Relaxed structures: amorphous Ta66Hf28Zr6 oxide

A learned potential made each cell by melting and quenching, and DFT then relaxed it at 0 K.

A cell of the glass, with its volume free (Hf9O72Ta20Zr2), relaxed in r2SCAN+rVV10:
103
Lattice="11.042 0 0 0 11.042 0 0 0 11.042" pbc="T T T"
O 2.417 9.2 0.057
Ta 1.911 10.964 0.341
O 4.572 2.73 0.648
O 10.964 3.943 0.698
O 0.974 6.79 0.717
Ta 10.32 2.074 1.071
O 6.478 5.283 1.084
O 9.476 5.997 1.266
Ta 6.068 7.358 1.312
O 0.236 0.145 1.39
O 4.228 7.112 1.366
O 8.712 3.199 1.51
O 10.347 8.556 1.48
O 3.139 0.542 1.555
Ta 7.145 10.741 1.681
O 8.924 0.639 1.76
O 6.014 9.175 1.802
Ta 8.174 4.893 1.955
O 6.008 0.992 2.345
Ta 4.316 1.99 2.342
O 2.62 3.024 2.618
Zr 0.32 7.157 2.642
Ta 10.034 10.181 2.628
O 7.409 6.945 2.713
O 0.113 2.435 2.786
O 8.252 9.655 2.902
O 2.127 7.853 2.96
O 5.065 3.589 3.146
O 8.538 4.726 3.827
O 0.693 5.061 3.824
O 10.976 8.936 3.881
Ta 1.426 3.165 3.969
O 10.297 0.294 4.118
O 3.899 1.082 4.137
O 3.787 6.004 4.121
O 9.825 6.789 4.094
O 4.8 8.755 4.334
Ta 3.205 7.674 4.518
Ta 7.827 6.788 4.638
Ta 4.921 4.455 4.837
O 6.235 5.886 4.813
O 2.212 9.908 5.017
Ta 10.197 5.091 5.054
O 1.403 1.623 5.172
O 10.461 3.201 5.216
O 3.034 3.754 5.279
O 6.177 3.182 5.424
O 7.364 8.363 5.446
O 8.278 1.44 5.628
O 1.501 7.333 5.57
Ta 3.048 0.543 5.713
Ta 10.055 1.31 5.724
Ta 0.563 9.132 5.732
O 6.211 10.757 5.714
Ta 5.603 9.027 6.062
O 8.719 5.856 6.183
Hf 6.36 1.535 6.449
O 4.014 7.683 6.393
O 10.507 10.507 6.532
O 4.258 1.778 6.731
O 4.859 4.955 6.812
O 0.03 5.356 6.784
O 4.085 10.203 6.819
O 10.471 8.016 6.956
O 1.981 0.58 7.405
O 1.634 9.071 7.443
Hf 3.362 3.603 7.452
O 10.133 1.649 7.655
O 8.217 3.915 7.737
O 2.677 5.563 7.78
Hf 1.261 7.024 7.79
O 6.05 8.04 7.825
Hf 4.548 6.539 8.025
Ta 9.56 5.171 8.118
O 8.048 9.884 8.067
O 7.143 1.429 8.262
Hf 10.059 9.47 8.47
O 1.735 3.177 8.642
Zr 3.157 9.917 8.623
Hf 0.752 1.348 8.772
O 4.626 3.434 8.911
O 3.023 7.725 9.031
Ta 8.365 2.531 9.146
O 10.146 3.664 9.203
O 0.363 5.697 9.305
O 0.267 8.069 9.345
O 5.087 9.859 9.324
O 8.87 6.301 9.381
Ta 6.907 9.292 9.426
O 0.236 10.659 9.57
O 2.713 0.513 9.772
O 4.75 6.04 9.981
O 8.972 8.833 10.096
O 7.19 3.456 10.236
Ta 1.031 4.129 10.261
O 9.403 1.576 10.426
Hf 5.324 4.141 10.561
Hf 10.129 7.309 10.739
O 6.708 7.763 10.668
O 0.938 1.986 10.827
O 2.591 4.935 10.868
O 7.112 10.637 10.86
Hf 2.857 7.027 10.987

A cell of the glass, with its volume free (Hf9O70Ta20Zr), relaxed in r2SCAN+rVV10:
100
Lattice="11.179 0 0 0 11.179 0 0 0 11.179" pbc="T T T"
Hf 3.034 6.404 0.043
O 3.069 0.897 0.349
O 4.477 5.003 0.336
O 5.911 11.068 0.33
O 7.694 4.887 0.393
Ta 6.182 6.189 0.514
O 7.199 7.718 0.908
O 5.214 2.598 0.972
O 10.667 3.966 1.045
Hf 7.302 9.746 0.987
O 4.538 7.348 1.153
Hf 0.117 7.089 1.306
O 2.551 3.501 1.506
O 10.853 8.977 1.499
O 0.57 1.158 1.724
O 1.959 6.488 1.779
Ta 0.944 10.31 1.773
Ta 0.81 3.001 1.93
O 2.387 9.253 2.041
Ta 4.376 3.919 2.118
O 8.798 10.43 2.07
O 6.042 5.117 2.296
O 6.169 9.732 2.649
O 10.404 6.446 2.982
Hf 3.391 7.606 3.009
O 3.522 5.282 3.341
O 8.791 1.596 3.449
O 4.485 2.629 3.471
O 0.184 10.499 3.605
O 0.711 3.681 3.663
Ta 9.456 11.034 3.725
O 5.264 7.436 3.86
Hf 6.565 5.972 4.029
O 2.163 1.19 4.245
O 3.62 9.289 4.177
O 8.098 7.334 4.319
Ta 5.418 9.63 4.307
O 8.651 4.61 4.417
O 1.943 7.149 4.386
O 5.218 0.307 4.673
Hf 1.987 4.998 4.691
Ta 9.692 6.198 4.669
O 8.541 9.96 4.888
Ta 3.904 1.662 5.054
Hf 9.072 2.689 5.122
O 5.746 4.702 5.139
O 10.447 0.993 5.223
O 3.047 3.485 5.501
O 0.16 5.691 5.54
Ta 1.084 0.324 5.595
O 10.165 7.89 5.737
O 6.409 8.909 5.776
O 7.494 2.063 5.958
Hf 0.996 7.684 6.074
O 1.032 9.675 6.12
O 3.081 0.306 6.317
Ta 8.166 8.442 6.252
O 2.634 5.829 6.524
O 8.308 6.334 6.52
O 4.926 2.313 6.619
Zr 4.578 4.367 6.733
O 9.886 3.06 6.909
O 0.93 1.427 7.118
O 4.043 8.687 7.092
O 5.38 6.179 7.316
O 8.863 9.748 7.418
O 5.923 0.126 7.505
Ta 6.671 1.833 7.686
O 6.629 3.994 7.744
Hf 4.104 10.598 7.839
O 0.743 4.2 7.973
Ta 7.266 5.791 8.046
O 7.083 7.876 7.983
O 1.152 7.379 8.113
Ta 10.981 2.56 8.334
O 8.341 1.131 8.365
Ta 5.04 7.827 8.423
O 3.555 4.252 8.517
Ta 2.105 5.37 8.459
O 2.144 10.244 8.733
Ta 9.246 10.751 8.98
O 8.729 5.431 9.133
O 10.843 0.626 9.16
O 3.73 0.95 9.188
O 3.518 6.958 9.294
O 10.452 9.124 9.326
Ta 1.04 8.836 9.42
O 4.989 9.429 9.373
O 6.033 2.068 9.528
O 1.299 2.424 9.841
O 9.823 3.16 9.77
O 6.191 6.374 9.797
Ta 1.952 0.727 10.004
O 1.658 5.297 10.294
O 8.285 10.281 10.459
Ta 9.38 4.691 10.803
Ta 4.945 1.287 10.868
O 1.461 7.851 10.923
O 1.045 10.434 10.973
O 10.203 6.35 11.06

A cell of the glass, with its volume free (Hf9O72Ta20Zr2), relaxed in r2SCAN+rVV10:
103
Lattice="11.2506 0 0 0 11.2506 0 0 0 11.2506" pbc="T T T"
Hf 9.872 9.397 0.031
O 7.858 8.988 0.32
O 11.116 2.244 0.433
Ta 4.486 6.035 0.379
O 2.417 9.573 0.439
O 0.094 8.165 0.46
Ta 10.69 4.112 0.56
O 8.614 2.987 0.656
O 2.926 6.875 0.788
Ta 6.145 10.373 0.979
O 4.498 11.155 0.99
O 1.89 0.829 1.192
O 3.977 4.381 1.437
O 10.365 10.782 1.365
O 7.362 0.428 1.549
Ta 1.662 8.26 1.496
O 9.86 5.228 1.839
Ta 0.114 1.033 1.851
O 5.714 6.192 1.869
O 0.941 4.152 2.028
O 5.885 8.954 2.186
Ta 7.765 2.285 2.339
O 5.887 2.443 2.393
O 9.846 2.033 2.771
O 7.628 4.141 2.839
O 0.906 6.904 2.8
O 1.123 9.609 2.798
Ta 2.654 4.31 2.95
Hf 5.669 4.331 3.05
O 3.241 8.187 3.13
Zr 11.05 5.496 3.402
Hf 5.141 7.577 3.406
O 3.333 2.741 3.642
O 0.75 1.453 3.697
O 3.847 5.564 3.691
O 3.595 10.715 4.17
O 7.996 1.832 4.259
O 6.22 6.038 4.359
Ta 2.176 9.265 4.374
O 1.355 4.556 4.464
O 10.001 10.904 4.617
Hf 2.526 1.153 4.672
Hf 9.997 1.597 4.84
O 5.604 8.792 4.922
O 5.778 3.55 5.051
O 10.044 5.814 5.151
O 5.979 0.473 5.315
O 1.301 10.798 5.274
O 0.816 8.338 5.421
O 9.514 8.496 5.423
Ta 4.841 10.262 5.818
Ta 6.816 2.09 5.91
O 10.576 3.282 5.914
O 3.249 8.872 6.021
Ta 10.744 9.909 6.02
Ta 6.468 5.298 6.06
O 7.873 3.989 6.249
O 1.806 2.147 6.251
Ta 9.425 6.956 6.445
Hf 1.305 4.088 6.478
O 7.513 6.78 6.528
O 3.443 0.289 6.581
O 2.289 5.963 6.587
O 8.626 1.657 6.67
O 10.976 0.607 6.874
O 5.05 5.344 7.255
Zr 1.841 7.916 7.315
O 9.338 10.069 7.337
O 5.886 1.972 7.525
Hf 1.686 0.43 7.601
Ta 9.498 3.605 7.571
O 10.933 7.423 7.626
O 1.018 9.773 7.609
O 5.469 10.027 7.606
O 9.249 5.562 7.936
O 2.696 3.845 7.997
O 0.074 4.443 8.022
O 3.916 7.602 8.233
Ta 3.375 5.514 8.292
Ta 9.496 0.398 8.423
O 10.14 2.23 8.718
O 7.826 3.497 8.671
O 6.91 8.105 8.834
O 1.733 6.563 8.968
O 7.832 0.606 9.139
Ta 4.96 8.929 9.116
Hf 5.886 1.143 9.345
Hf 10.908 6.046 9.273
O 3.473 9.938 9.512
O 1.571 0.588 9.569
O 10.232 10.588 9.813
O 4.045 1.246 10.007
O 4.243 5.186 9.971
O 9.359 7.427 10.125
O 9.561 4.621 10.272
O 5.986 10.391 10.26
Ta 7.474 7.469 10.415
Ta 7.671 3.858 10.457
O 6.289 2.612 10.622
O 6.939 5.61 10.755
O 5.342 7.728 10.801
Ta 2.855 0.096 10.914
O 0.604 5.205 10.873
